Relaxed point defects in Mg2W3O8 (P63mc)

Each is one defect in a periodic cell, named by the atoms that it adds and removes. Nearby atoms may have rearranged, and its site needn't be the most stable one. Unless it was free, the lattice is the bulk crystal's, which may come from another functional.

Mg in place of one O atom (Mg13O47W18, charge -2, atomic moments summing to 1.8 μB), loosely relaxed in r2SCAN:
78
Lattice="0 0 9.9552 8.6553 4.9971 0 0 9.9943 0" pbc="T T T"
Mg 2.881 1.663 0.146
Mg 0.001 6.67 0.146
Mg 5.777 6.66 0.146
O 2.858 3.322 1.308
O 4.352 5.813 1.31
O 1.447 5.859 1.308
O 5.797 8.317 1.308
O 4.306 10.809 1.308
O 7.21 10.857 1.311
O 1.504 0.868 1.365
O 5.672 3.276 1.415
O 7.152 5.864 1.368
O 2.982 8.273 1.416
O 8.654 8.44 1.416
O 8.654 13.256 1.368
W 0.001 1.483 2.485
W 1.62 4.292 2.495
W 4.127 4.257 2.494
W 7.372 4.256 2.485
W 2.907 6.444 2.495
W 1.285 9.253 2.485
W 4.528 9.252 2.495
W 7.033 9.289 2.494
W 5.749 11.442 2.494
O 4.399 2.54 3.655
O 1.344 2.632 3.668
O 5.703 4.843 3.672
O 0 4.913 3.658
O 1.609 7.514 3.67
O 4.254 7.539 3.658
O 7.312 7.631 3.67
O 2.952 9.843 3.667
O 7.045 12.513 3.672
O 2.884 4.996 3.945
O 5.769 9.995 3.945
Mg 2.856 1.65 4.436
Mg 5.798 6.647 4.434
Mg -0.001 6.696 4.435
Mg 8.65 4.995 4.805
Mg 5.748 3.318 5.101
Mg 0 3.355 5.103
Mg 2.905 8.317 5.103
O 0.001 1.554 6.054
O 7.305 4.217 6.059
O 1.345 9.218 6.053
O 4.341 4.149 6.308
O 1.421 4.16 6.309
O 2.893 6.683 6.31
O 4.314 9.144 6.309
O 7.234 9.158 6.309
O 5.764 11.679 6.308
O 2.885 1.665 6.425
O 0.002 6.666 6.425
O 5.774 6.662 6.425
W 1.238 0.715 7.498
W 2.876 3.54 7.487
W 1.629 5.734 7.487
W 4.154 5.718 7.487
W 7.418 5.712 7.497
W 5.781 8.537 7.487
W 0 8.565 7.498
W 4.505 10.714 7.488
W 7.029 10.732 7.488
O 4.228 2.441 8.63
O 0 5.114 8.631
O 4.43 7.437 8.631
O 1.568 2.457 8.655
O 5.746 5.126 8.659
O 1.346 7.408 8.655
O 7.089 7.455 8.656
O 2.913 10.122 8.654
O 7.313 12.407 8.659
O 2.888 4.997 8.926
O 5.773 9.995 8.926
O 0.003 0.001 8.961
Mg 0.001 3.323 9.432
Mg 5.779 3.336 9.432
Mg 2.88 8.333 9.431

Mg in place of one O atom (Mg13O47W18, charge +1, atomic moments summing to 0.9 μB), loosely relaxed in r2SCAN:
78
Lattice="0 0 9.9552 8.6553 4.9971 0 0 9.9943 0" pbc="T T T"
Mg 2.882 1.664 0.127
Mg 0.001 6.67 0.128
Mg 5.777 6.659 0.128
O 1.436 0.828 1.316
O 2.879 3.314 1.316
O 1.428 5.845 1.321
O 4.348 5.834 1.321
O 7.229 5.822 1.307
O 0.001 8.343 1.31
O 5.777 8.308 1.321
O 4.31 10.83 1.317
O 7.226 10.842 1.319
O 5.746 3.317 1.422
O 2.909 8.314 1.418
O 8.654 8.357 1.419
W 0 1.474 2.485
W 1.624 4.276 2.487
W 4.137 4.266 2.487
W 7.38 4.261 2.487
W 2.891 6.448 2.487
W 1.277 9.257 2.485
W 4.515 9.263 2.487
W 7.029 9.275 2.486
W 5.762 11.444 2.487
O 4.446 2.567 3.647
O 4.207 7.564 3.647
O 8.654 9.856 3.647
O 1.32 2.546 3.657
O 5.792 4.87 3.653
O 7.334 7.54 3.656
O 1.542 7.579 3.657
O 2.864 9.865 3.658
O 7.113 12.575 3.654
O 2.884 4.997 3.933
O 5.769 9.994 3.933
Mg 2.915 1.684 4.454
Mg -0.001 6.626 4.454
Mg 5.738 6.681 4.453
Mg -0.001 0.001 4.96
Mg 5.74 3.314 5.122
Mg -0.001 3.366 5.123
Mg 2.914 8.311 5.123
O 0.001 1.585 6.14
O 7.281 4.203 6.141
O 1.372 9.203 6.139
O 1.427 4.16 6.299
O 4.338 4.154 6.298
O 2.89 6.678 6.298
O 4.316 9.15 6.299
O 7.228 9.158 6.298
O 5.767 11.675 6.298
O 2.873 1.658 6.428
O 0.001 6.679 6.428
O 5.786 6.655 6.428
W 1.257 0.725 7.529
W 2.882 3.544 7.477
W 1.63 5.727 7.477
W 4.147 5.721 7.478
W 7.4 5.722 7.528
W 0 8.545 7.528
W 5.775 8.541 7.478
W 4.511 10.717 7.477
W 7.028 10.725 7.478
O 1.544 2.443 8.637
O 4.206 2.428 8.629
O 0.001 5.139 8.63
O 5.769 5.112 8.638
O 1.346 7.436 8.636
O 4.451 7.425 8.63
O 7.113 7.441 8.637
O 2.888 10.109 8.637
O 7.312 12.434 8.638
O 2.887 4.998 8.919
O 5.772 9.995 8.919
O 0.002 0.001 8.972
Mg 5.753 3.321 9.418
Mg 0.001 3.353 9.415
Mg 2.905 8.318 9.415

Mg in place of one O atom (Mg13O47W18, charge +3, atomic moments summing to 1 μB), loosely relaxed in r2SCAN:
78
Lattice="0 0 9.9552 8.6553 4.9971 0 0 9.9943 0" pbc="T T T"
Mg 0.016 3.353 0.051
Mg 2.895 1.678 0.18
Mg 0.001 6.69 0.181
Mg 5.765 6.677 0.183
O 4.322 5.844 1.348
O 0 8.35 1.349
O 4.331 10.842 1.349
O 1.462 0.862 1.358
O 2.885 3.328 1.35
O 1.425 5.857 1.351
O 7.193 5.858 1.359
O 5.77 8.322 1.363
O 7.234 10.855 1.361
O 5.773 3.347 1.489
O 2.887 8.348 1.489
W 0.002 1.562 2.519
W 1.554 4.245 2.518
W 4.13 4.283 2.519
W 7.4 4.298 2.523
W 2.875 6.459 2.519
W 7.112 9.24 2.52
W 1.255 9.295 2.52
W 4.52 9.283 2.523
W 5.776 11.458 2.521
O 1.344 2.573 3.696
O 0 4.901 3.696
O 5.752 4.886 3.659
O 1.54 7.593 3.658
O 4.207 7.563 3.659
O 7.31 7.569 3.697
O 2.904 9.887 3.658
O 4.445 12.553 3.657
O 7.112 12.588 3.658
O 2.829 4.983 3.947
O 8.654 5.091 3.945
O 5.84 9.97 3.944
Mg -0.001 6.706 4.498
Mg 5.743 6.665 4.497
Mg 2.906 11.664 4.499
Mg -0.001 3.348 5.005
Mg 5.769 3.35 5.117
Mg 2.884 8.344 5.117
O 4.346 4.181 6.32
O 7.201 4.166 6.32
O 2.894 6.697 6.321
O 1.453 9.163 6.318
O 4.309 9.175 6.32
O 5.763 11.693 6.318
O 0 1.739 6.371
O 1.394 4.154 6.371
O 7.261 9.151 6.372
O 2.875 1.689 6.477
O 0 6.668 6.477
O 5.783 6.687 6.477
W 2.942 3.575 7.526
W 7.383 5.684 7.526
W 1.667 5.782 7.526
W 4.162 5.751 7.505
W 0 8.542 7.504
W 5.714 8.573 7.527
W 1.275 10.681 7.527
W 4.498 10.746 7.503
W 6.988 10.781 7.527
Mg 8.654 8.346 7.553
O 1.447 2.515 8.668
O 4.198 2.465 8.678
O 0.002 5.019 8.668
O 5.794 5.154 8.681
O 1.334 7.425 8.678
O 4.461 7.463 8.682
O 7.209 7.51 8.667
O 2.863 10.151 8.68
O 7.323 12.421 8.681
O 2.927 5.037 8.956
O 0.002 9.965 8.959
O 5.731 10.036 8.958
Mg 5.772 3.349 9.482
Mg 2.886 8.346 9.482

Mg in place of one O atom (Mg13O47W18, charge -1, atomic moments summing to 0.9 μB), loosely relaxed in r2SCAN:
78
Lattice="0 0 9.9552 8.6553 4.9971 0 0 9.9943 0" pbc="T T T"
Mg 2.873 1.66 0.141
Mg 5.767 6.663 0.122
Mg 8.653 11.665 0.129
O 2.865 3.315 1.315
O 1.433 5.848 1.32
O 4.353 5.82 1.319
O 7.195 5.812 1.279
O 5.784 8.313 1.32
O 4.307 10.824 1.317
O 7.215 10.859 1.315
O 8.615 13.303 1.327
O 1.466 0.867 1.391
O 5.713 3.303 1.414
O 2.95 8.284 1.424
O 8.645 8.408 1.416
W 1.616 4.277 2.494
W 4.129 4.254 2.488
W 7.366 4.276 2.491
W 2.899 6.441 2.494
W 8.605 6.474 2.476
W 1.259 9.233 2.485
W 4.515 9.261 2.497
W 7.029 9.292 2.489
W 5.753 11.451 2.49
O 1.315 2.581 3.661
O 4.424 2.557 3.658
O 5.754 4.861 3.656
O 1.584 7.518 3.658
O 4.236 7.547 3.654
O 7.304 7.602 3.653
O 2.912 9.852 3.659
O 8.651 9.888 3.654
O 7.084 12.563 3.662
O 2.884 4.986 3.938
O 5.767 10.005 3.938
Mg 2.881 1.667 4.449
Mg -0.001 6.665 4.453
Mg 5.774 6.663 4.456
Mg 0.053 9.999 4.87
Mg 0 3.355 5.117
Mg 2.908 8.314 5.114
Mg 5.754 13.314 5.125
O 7.322 14.214 6.044
O 0.014 1.564 6.061
O 1.373 9.211 6.074
O 1.426 4.159 6.308
O 4.342 4.151 6.304
O 2.893 6.678 6.306
O 4.317 9.148 6.308
O 7.231 9.158 6.303
O 5.767 11.677 6.307
O 0.004 6.666 6.43
O 5.777 6.661 6.428
O 2.888 11.659 6.431
W 2.879 3.542 7.49
W 1.632 5.732 7.489
W 4.154 5.717 7.488
W 7.422 5.712 7.498
W 5.782 8.539 7.488
W 0.005 8.563 7.504
W 1.246 10.711 7.512
W 4.508 10.714 7.491
W 7.03 10.729 7.489
O 4.225 2.439 8.635
O 0.001 5.115 8.631
O 4.431 7.436 8.631
O 1.569 2.456 8.664
O 5.748 5.127 8.654
O 1.346 7.407 8.662
O 7.089 7.453 8.655
O 2.913 10.123 8.667
O 7.315 12.407 8.657
O 2.891 4.998 8.929
O 5.776 9.993 8.929
O 0.002 0.001 8.965
Mg 5.778 3.336 9.414
Mg 2.884 8.328 9.423
Mg 8.654 8.323 9.417

Mg in place of one W atom (Mg13O48W17, charge -2), loosely relaxed in r2SCAN:
78
Lattice="0 0 9.9552 8.6553 4.9971 0 0 9.9943 0" pbc="T T T"
Mg 2.824 1.699 0.126
Mg 5.775 6.752 0.213
Mg 8.583 11.61 0.21
O 4.244 10.874 1.179
O 2.913 3.338 1.302
O 1.44 5.83 1.325
O 7.208 5.831 1.325
O 4.34 5.851 1.3
O 1.448 10.799 1.301
O 8.641 13.301 1.298
O 0.134 3.254 1.426
O 5.752 3.351 1.423
O 2.86 8.332 1.423
O 5.722 8.365 1.412
O 7.159 10.857 1.415
W 4.491 9.365 2.431
W 5.676 11.415 2.431
W 0.011 1.433 2.517
W 1.648 4.268 2.519
W 4.157 4.293 2.494
W 2.904 6.462 2.506
Mg 7.311 9.102 2.487
W 1.246 9.241 2.494
W 7.394 14.239 2.504
O 1.401 2.521 3.643
O 4.424 2.591 3.662
O 0.149 4.838 3.701
O 5.775 4.898 3.657
O 7.422 7.443 3.701
O 1.528 7.538 3.659
O 4.198 7.574 3.664
O 2.854 9.864 3.658
O 5.912 9.91 3.737
O 7.079 12.564 3.665
O 0.001 9.95 3.95
O 2.923 5.016 3.952
Mg 5.789 6.719 4.404
Mg 2.921 11.638 4.433
Mg 8.613 11.611 4.404
Mg 0.002 3.327 5.057
Mg 5.772 3.339 5.073
Mg 2.877 8.322 5.072
O 1.417 4.16 6.303
O 4.337 4.17 6.295
O 7.181 4.162 6.304
O 2.871 6.689 6.305
O 8.645 6.683 6.302
O 1.44 9.149 6.293
O 4.312 9.164 6.267
O 7.218 9.157 6.28
O 5.759 11.667 6.265
O 2.874 1.671 6.41
O 5.759 6.668 6.411
O 8.645 11.666 6.411
W 1.246 0.725 7.466
W 2.878 3.553 7.465
W 1.613 5.73 7.477
W 4.137 5.735 7.479
W 7.384 5.73 7.477
W 5.761 8.549 7.463
W 4.504 10.723 7.463
W 7.017 10.722 7.464
W 8.64 13.538 7.478
O 1.533 2.445 8.613
O 4.207 2.448 8.607
O 5.759 5.138 8.635
O 1.313 7.432 8.636
O 4.422 7.447 8.631
O 7.095 7.444 8.634
O 2.867 10.121 8.607
O 8.641 10.12 8.635
O 7.3 12.434 8.628
O 2.876 4.999 8.915
O 8.648 5.002 8.915
O 5.761 9.998 8.903
Mg 5.749 3.341 9.435
Mg 2.865 8.341 9.435
Mg 8.646 8.332 9.46

W in place of one O atom (Mg12O47W19, charge +2), loosely relaxed in r2SCAN:
78
Lattice="0 0 9.9552 8.6553 4.9971 0 0 9.9943 0" pbc="T T T"
Mg 5.827 6.632 0.138
Mg 0.004 6.723 0.137
Mg 2.836 11.63 0.136
O 2.824 3.303 1.267
O 4.385 5.789 1.267
O 1.452 5.896 1.268
O 5.834 8.301 1.267
O 4.275 10.786 1.267
O 7.207 10.895 1.267
O 0.001 3.408 1.41
O 2.953 8.289 1.411
O 5.705 13.286 1.409
O 7.24 5.815 1.46
O 0.001 8.356 1.46
O 1.423 10.815 1.462
W 4.106 4.234 2.438
W 1.615 4.321 2.44
W 2.938 6.434 2.439
W 4.552 9.231 2.44
W 7.042 9.319 2.439
W 5.721 11.432 2.438
W 0.002 1.559 2.597
W 1.352 9.214 2.595
W 7.305 14.21 2.598
O 0.001 4.911 3.608
O 1.63 7.495 3.65
O 4.255 7.538 3.608
O 7.307 7.656 3.649
O 2.98 9.832 3.65
O 4.404 12.536 3.608
O 1.351 2.659 3.65
O 5.679 4.836 3.65
O 7.029 12.492 3.651
O 2.887 4.996 3.882
O 5.772 9.994 3.882
Mg 0.001 6.652 4.412
Mg 5.762 6.668 4.413
Mg 2.895 11.664 4.412
W 0.001 0 4.481
Mg 0.001 3.44 5.082
Mg 2.98 8.274 5.082
Mg 5.676 13.27 5.082
O 0.004 1.58 6.106
O 1.372 9.205 6.104
O 7.289 14.2 6.108
O 4.339 4.149 6.288
O 1.427 4.162 6.289
O 2.896 6.677 6.288
O 4.32 9.146 6.289
O 7.232 9.161 6.288
O 5.765 11.674 6.289
O 0.004 6.681 6.393
O 5.79 6.653 6.394
O 2.875 11.651 6.393
W 2.886 3.542 7.456
W 1.63 5.725 7.456
W 4.149 5.722 7.457
W 7.384 5.733 7.463
W 0.005 8.521 7.463
W 5.775 8.54 7.456
W 1.281 10.731 7.463
W 4.513 10.718 7.456
W 7.032 10.723 7.457
O 1.506 2.413 8.582
O 5.818 5.089 8.577
O 0.003 5.173 8.619
O 4.485 7.406 8.62
O 7.158 7.411 8.578
O 1.344 7.486 8.579
O 2.845 10.088 8.582
O 4.178 12.404 8.618
O 7.319 12.484 8.578
O 2.888 4.997 8.897
O 0.005 9.994 8.894
O 5.774 9.993 8.897
Mg 0.005 3.382 9.414
Mg 2.934 8.303 9.414
Mg 5.73 13.299 9.412

W in place of one O atom (Mg12O47W19, charge +4), loosely relaxed in r2SCAN:
78
Lattice="0 0 9.9552 8.6553 4.9971 0 0 9.9943 0" pbc="T T T"
Mg 0.002 6.664 0.071
Mg 5.777 6.668 0.071
O 2.904 3.228 1.241
O 1.535 10.872 1.237
O 4.304 5.846 1.288
O 5.753 8.322 1.284
O 7.213 10.851 1.284
O 8.638 13.347 1.287
O 5.751 3.355 1.439
O 2.86 8.34 1.443
O 8.597 8.367 1.399
O 4.197 10.899 1.378
O 7.151 5.813 1.452
O 1.424 5.895 1.461
W 4.517 9.223 2.436
W 5.812 11.468 2.433
W 7.351 4.256 2.453
W 4.114 4.355 2.493
W 2.865 6.505 2.451
W 1.179 9.261 2.503
W 7.007 9.284 2.493
W 0.083 1.654 2.56
W 1.498 4.083 2.563
W 2.577 1.841 2.696
O 5.665 4.87 3.635
O 4.163 7.616 3.631
O 7.316 7.6 3.648
O 1.498 7.65 3.637
O 4.298 12.47 3.638
O 7.031 12.576 3.627
O 8.614 9.844 3.65
O 2.892 10.032 3.655
O 2.706 5.081 3.88
O 8.492 5.114 3.885
O 5.717 10.029 3.911
Mg 5.749 6.684 4.475
Mg 8.63 11.661 4.474
Mg 4.192 10.914 5.002
Mg 5.793 3.426 5.191
Mg 2.819 8.274 5.19
Mg 8.61 8.357 5.218
O 4.312 9.239 6.242
O 5.701 11.644 6.242
O 1.427 4.174 6.26
O 4.328 4.188 6.256
O 7.211 4.176 6.283
O 2.877 6.666 6.282
O 8.645 6.678 6.26
O 1.428 9.157 6.259
O 7.182 9.186 6.308
O 5.756 6.689 6.414
O 2.947 11.631 6.422
O 8.631 11.669 6.414
W 1.258 0.735 7.417
W 2.883 3.549 7.415
W 1.616 5.725 7.457
W 4.138 5.729 7.466
W 7.395 5.742 7.458
W 5.747 8.544 7.482
W 7.022 10.75 7.483
W 8.653 13.55 7.467
W 4.505 10.73 7.586
O 1.553 2.441 8.569
O 4.242 2.459 8.626
O 5.77 5.15 8.625
O 1.315 7.428 8.626
O 4.423 7.446 8.613
O 7.089 7.45 8.616
O 2.882 10.096 8.627
O 8.639 10.135 8.618
O 7.309 12.444 8.615
O 0.015 0.037 8.892
O 2.867 4.975 8.891
O 5.811 9.978 8.958
Mg 0.001 3.337 9.333
Mg 5.778 3.371 9.384
Mg 2.86 8.311 9.385
Mg 2.879 1.673 9.854

W in place of one O atom (Mg12O47W19, charge +6), loosely relaxed in r2SCAN:
78
Lattice="0 0 9.9552 8.6553 4.9971 0 0 9.9943 0" pbc="T T T"
Mg 5.839 6.647 0.149
Mg 2.907 11.605 0.179
Mg 8.644 11.688 0.183
W 0.287 3.475 0.361
O 3.07 3.331 1.349
O 5.683 8.274 1.332
O 4.432 5.866 1.393
O 1.561 5.997 1.428
O 0.02 8.276 1.371
O 1.495 10.709 1.434
O 4.304 10.85 1.357
O 7.161 10.969 1.395
O 5.792 3.358 1.5
O 7.209 5.706 1.478
O 2.892 8.347 1.5
W 8.623 6.82 2.278
W 1.455 4.177 2.381
W 7.039 9.155 2.37
W 4.185 4.284 2.52
W 2.997 6.51 2.536
W 4.502 9.298 2.519
W 5.725 11.462 2.527
W 1.293 9.199 2.551
W 7.399 14.125 2.568
O 1.314 2.558 3.556
O 0.002 4.843 3.572
O 7.303 7.584 3.587
O 5.759 4.847 3.662
O 8.654 5.124 3.742
O 1.554 7.596 3.662
O 4.222 7.557 3.676
O 2.901 9.861 3.692
O 4.445 12.556 3.663
O 7.14 12.589 3.696
O 2.849 5.063 3.86
O 5.896 10.059 3.89
Mg 0.026 6.596 4.521
Mg 5.786 6.64 4.52
Mg 2.887 11.651 4.52
Mg 8.627 8.347 5.017
Mg 5.74 3.323 5.183
Mg 2.887 8.342 5.18
O 4.296 4.145 6.311
O 2.858 6.654 6.313
O 1.422 9.149 6.31
O 4.311 9.141 6.322
O 5.749 11.654 6.326
O 7.188 14.143 6.309
O 8.648 6.72 6.404
O 7.26 9.126 6.416
O 2.844 1.672 6.491
O 1.349 4.112 6.459
O 5.771 6.659 6.478
O 8.642 11.617 6.49
W 2.945 3.55 7.547
W 4.156 5.729 7.518
W 7.356 5.659 7.535
W 1.667 5.775 7.542
W 5.697 8.533 7.547
W 1.252 10.638 7.538
W 4.466 10.712 7.505
W 6.952 10.756 7.544
W 8.628 13.496 7.499
Mg 8.605 8.295 7.628
O 4.16 2.434 8.69
O 5.78 5.113 8.683
O 1.316 7.383 8.69
O 4.448 7.426 8.683
O 7.176 7.461 8.7
O 2.832 10.123 8.689
O 7.308 12.382 8.687
O 1.386 2.493 8.848
O 8.614 9.939 8.859
O 2.932 5.026 8.976
O 5.683 10.018 8.967
O 8.634 14.902 8.959
Mg 2.881 8.31 9.465
Mg 5.75 13.303 9.463

W in place of one O atom (Mg12O47W19, charge -2), loosely relaxed in r2SCAN:
78
Lattice="0 0 9.9552 8.6553 4.9971 0 0 9.9943 0" pbc="T T T"
Mg 5.827 6.632 0.147
Mg 0 6.759 0.145
Mg 2.804 11.612 0.145
O 2.832 3.298 1.276
O 4.377 5.787 1.271
O 1.446 5.878 1.279
O 5.832 8.311 1.268
O 4.288 10.799 1.278
O 7.215 10.89 1.275
O 0.003 3.398 1.426
O 2.959 8.285 1.425
O 5.716 13.291 1.426
O 1.467 0.855 1.52
O 7.186 5.846 1.476
O 8.65 13.298 1.519
W 4.117 4.234 2.455
W 1.617 4.297 2.463
W 2.928 6.43 2.454
W 4.551 9.24 2.454
W 7.048 9.309 2.456
W 5.744 11.442 2.461
W 8.638 6.477 2.648
W 7.366 4.273 2.65
W 1.306 9.242 2.66
O 0.001 4.958 3.618
O 4.318 7.502 3.603
O 4.362 12.51 3.616
O 1.343 2.693 3.697
O 5.645 4.82 3.678
O 1.677 7.457 3.679
O 7.302 7.692 3.678
O 3.037 9.811 3.679
O 6.997 12.481 3.696
O 2.891 4.991 3.898
O 5.779 9.993 3.899
Mg 5.851 6.615 4.432
Mg 0.005 6.738 4.421
Mg 2.823 11.62 4.42
W 0.077 9.949 4.878
Mg 5.654 3.273 5.087
Mg 3.053 8.231 5.065
Mg 8.648 8.457 5.089
O 1.552 9.103 6.034
O 7.118 4.191 6.13
O 8.579 6.729 6.129
O 4.309 4.144 6.306
O 1.422 4.177 6.298
O 2.906 6.657 6.301
O 4.345 9.144 6.3
O 7.222 9.187 6.314
O 5.751 11.667 6.299
O 0.004 6.658 6.402
O 5.749 6.674 6.415
O 2.893 11.662 6.401
W 7.373 5.734 7.445
W 0.029 8.572 7.405
W 1.25 10.686 7.407
W 2.86 3.537 7.493
W 1.626 5.731 7.489
W 4.14 5.709 7.502
W 5.778 8.55 7.5
W 4.501 10.718 7.489
W 7.024 10.75 7.493
O 1.515 2.425 8.615
O 4.199 2.428 8.64
O 5.756 5.117 8.648
O 1.334 7.449 8.626
O 4.438 7.434 8.642
O 7.103 7.447 8.643
O 2.873 10.111 8.632
O 8.647 10.142 8.641
O 7.312 12.467 8.619
O 2.87 4.99 8.941
O 0.005 9.994 8.877
O 5.768 10.011 8.937
Mg 5.757 3.329 9.429
Mg 2.884 8.328 9.428
Mg 8.652 8.343 9.428

W in place of one O atom (Mg12O47W19, charge +1, atomic moments summing to 0.9 μB), loosely relaxed in r2SCAN:
78
Lattice="0 0 9.9552 8.6553 4.9971 0 0 9.9943 0" pbc="T T T"
Mg 5.824 6.634 0.137
Mg 0.004 6.72 0.137
Mg 2.839 11.631 0.136
O 2.837 3.307 1.266
O 4.375 5.798 1.266
O 1.449 5.883 1.267
O 5.822 8.305 1.266
O 4.285 10.794 1.266
O 7.211 10.882 1.266
O 0.002 3.396 1.413
O 2.943 8.295 1.414
O 5.715 13.292 1.413
O 7.212 5.831 1.455
O 0.002 8.324 1.455
O 1.451 10.83 1.458
W 4.115 4.243 2.442
W 1.619 4.309 2.443
W 2.926 6.437 2.443
W 4.543 9.239 2.444
W 7.039 9.307 2.443
W 5.734 11.434 2.442
W 0.002 1.518 2.596
W 1.316 9.235 2.596
W 7.342 14.231 2.596
O 0.002 4.913 3.605
O 4.258 7.536 3.605
O 4.401 12.533 3.605
O 1.353 2.657 3.656
O 5.68 4.838 3.655
O 1.627 7.495 3.655
O 7.306 7.653 3.655
O 2.979 9.835 3.656
O 7.031 12.491 3.655
O 2.887 4.996 3.887
O 5.772 9.994 3.887
Mg 0.001 6.662 4.406
Mg 5.772 6.662 4.406
Mg 2.887 11.659 4.407
W 0.001 9.993 4.577
Mg 0.002 3.442 5.069
Mg 2.983 8.273 5.069
Mg 5.675 13.269 5.069
O 0.006 1.617 6.069
O 1.405 9.187 6.069
O 7.255 14.181 6.072
O 4.335 4.147 6.288
O 1.426 4.168 6.289
O 2.901 6.675 6.288
O 4.324 9.142 6.289
O 7.233 9.166 6.287
O 5.76 11.672 6.288
O 0.004 6.68 6.392
O 5.789 6.654 6.392
O 2.876 11.652 6.392
W 2.882 3.543 7.46
W 1.632 5.729 7.46
W 4.151 5.719 7.461
W 7.396 5.726 7.451
W 0.004 8.535 7.451
W 5.779 8.54 7.46
W 1.268 10.724 7.452
W 4.511 10.715 7.46
W 7.03 10.727 7.46
O 1.517 2.416 8.589
O 5.81 5.098 8.586
O 0.003 5.16 8.615
O 4.472 7.414 8.616
O 7.146 7.414 8.586
O 1.34 7.475 8.586
O 2.853 10.096 8.589
O 4.19 12.411 8.615
O 7.323 12.473 8.587
O 2.888 4.997 8.902
O 0.005 9.994 8.885
O 5.774 9.993 8.902
Mg 0.004 3.368 9.417
Mg 2.92 8.31 9.417
Mg 5.743 13.307 9.416

W in place of one O atom (Mg12O47W19, charge +3, atomic moments summing to 1 μB), loosely relaxed in r2SCAN:
78
Lattice="0 0 9.9552 8.6553 4.9971 0 0 9.9943 0" pbc="T T T"
Mg 0.005 6.664 0.086
Mg 5.778 6.665 0.085
O 1.513 0.877 1.22
O 2.891 3.253 1.222
O 4.303 5.855 1.286
O 5.754 8.327 1.288
O 7.209 10.848 1.289
O 8.627 13.344 1.285
O 5.747 3.347 1.443
O 7.166 5.818 1.385
O 1.429 5.883 1.393
O 2.865 8.345 1.442
O 8.591 8.369 1.427
O 4.197 10.903 1.373
W 2.864 6.489 2.449
W 4.511 9.229 2.443
W 5.805 11.471 2.442
W 4.111 4.347 2.5
W 7.359 4.272 2.452
W 1.181 9.266 2.503
W 7.008 9.282 2.501
W 0.056 1.607 2.563
W 1.524 4.138 2.565
W 2.537 1.869 2.677
O 5.689 4.876 3.64
O 1.508 7.632 3.64
O 4.172 7.624 3.637
O 7.028 12.565 3.636
O 7.309 7.597 3.66
O 8.616 9.857 3.661
O 2.896 10.034 3.661
O 4.302 12.468 3.652
O 2.76 5.069 3.907
O 8.537 5.073 3.911
O 5.714 10.03 3.922
Mg 5.741 6.683 4.464
Mg 8.627 11.674 4.463
Mg 4.174 10.921 4.989
Mg 5.789 3.424 5.163
Mg 2.817 8.276 5.162
Mg 8.619 8.352 5.195
O 4.309 9.24 6.245
O 5.698 11.644 6.245
O 1.425 4.171 6.263
O 4.332 4.184 6.261
O 7.203 4.173 6.284
O 2.876 6.673 6.283
O 8.644 6.679 6.262
O 1.432 9.154 6.264
O 7.185 9.183 6.305
O 5.755 6.689 6.412
O 2.945 11.631 6.431
O 8.63 11.668 6.411
W 1.256 0.733 7.42
W 2.883 3.551 7.418
W 1.615 5.725 7.456
W 4.136 5.73 7.464
W 7.394 5.74 7.457
W 5.749 8.543 7.48
W 7.022 10.747 7.481
W 8.649 13.55 7.464
W 4.505 10.729 7.585
O 1.548 2.443 8.571
O 4.244 2.459 8.628
O 5.767 5.149 8.619
O 1.314 7.43 8.619
O 4.422 7.447 8.61
O 7.092 7.451 8.613
O 2.882 10.094 8.629
O 8.637 10.13 8.615
O 7.306 12.443 8.614
O 0.012 0.032 8.89
O 2.868 4.979 8.889
O 5.812 9.976 8.956
Mg 0 3.337 9.372
Mg 5.78 3.374 9.403
Mg 2.858 8.306 9.401
Mg 2.876 1.676 9.864

W in place of one O atom (Mg12O47W19, charge +5, atomic moments summing to 0.9 μB), loosely relaxed in r2SCAN:
78
Lattice="0 0 9.9552 8.6553 4.9971 0 0 9.9943 0" pbc="T T T"
Mg 5.801 6.659 0.147
Mg 2.944 11.599 0.191
Mg 8.646 11.712 0.21
W 0.316 3.509 0.331
O 3.053 3.316 1.319
O 5.691 8.275 1.324
O 7.144 5.783 1.401
O 1.525 5.95 1.417
O 4.386 5.861 1.385
O 0.016 8.325 1.367
O 1.528 10.766 1.396
O 4.339 10.847 1.369
O 7.188 10.913 1.383
O 2.891 8.344 1.506
O 5.791 13.335 1.508
W 1.47 4.095 2.423
W 8.615 6.651 2.381
W 7.064 9.107 2.399
W 4.166 4.278 2.513
W 2.938 6.5 2.529
W 1.267 9.267 2.548
W 4.522 9.291 2.524
W 5.78 11.456 2.535
W 7.422 14.231 2.542
O 1.341 2.548 3.631
O 0.008 4.823 3.582
O 7.307 7.548 3.644
O 4.447 12.554 3.646
O 5.748 4.862 3.656
O 1.542 7.59 3.651
O 4.212 7.554 3.659
O 2.912 9.869 3.687
O 7.134 12.588 3.673
O 0.028 0.165 3.875
O 2.826 5.07 3.872
O 5.925 10.032 3.902
Mg 0.006 6.613 4.486
Mg 5.755 6.641 4.51
Mg 2.906 11.645 4.518
Mg 8.637 8.331 5.018
Mg 2.873 8.339 5.146
Mg 5.762 13.318 5.143
O 4.303 4.148 6.306
O 2.86 6.66 6.312
O 1.426 9.144 6.322
O 4.299 9.148 6.316
O 5.747 11.661 6.323
O 7.186 14.139 6.316
O 8.648 6.717 6.411
O 7.256 9.129 6.407
O 2.844 1.675 6.495
O 1.351 4.112 6.457
O 5.765 6.659 6.475
O 8.643 11.617 6.482
W 2.952 3.554 7.538
W 4.156 5.733 7.512
W 7.351 5.655 7.533
W 1.666 5.779 7.536
W 5.69 8.537 7.535
W 1.254 10.633 7.539
W 4.464 10.717 7.502
W 6.953 10.762 7.538
W 8.626 13.491 7.502
Mg 8.598 8.298 7.628
O 4.172 2.44 8.684
O 5.771 5.113 8.676
O 1.316 7.386 8.695
O 4.434 7.432 8.674
O 7.16 7.464 8.679
O 2.837 10.126 8.691
O 7.308 12.383 8.693
O 1.393 2.497 8.842
O 8.631 9.963 8.828
O 2.933 5.028 8.969
O 5.686 10.017 8.957
O 8.631 14.904 8.956
Mg 2.876 8.316 9.485
Mg 5.754 13.312 9.487
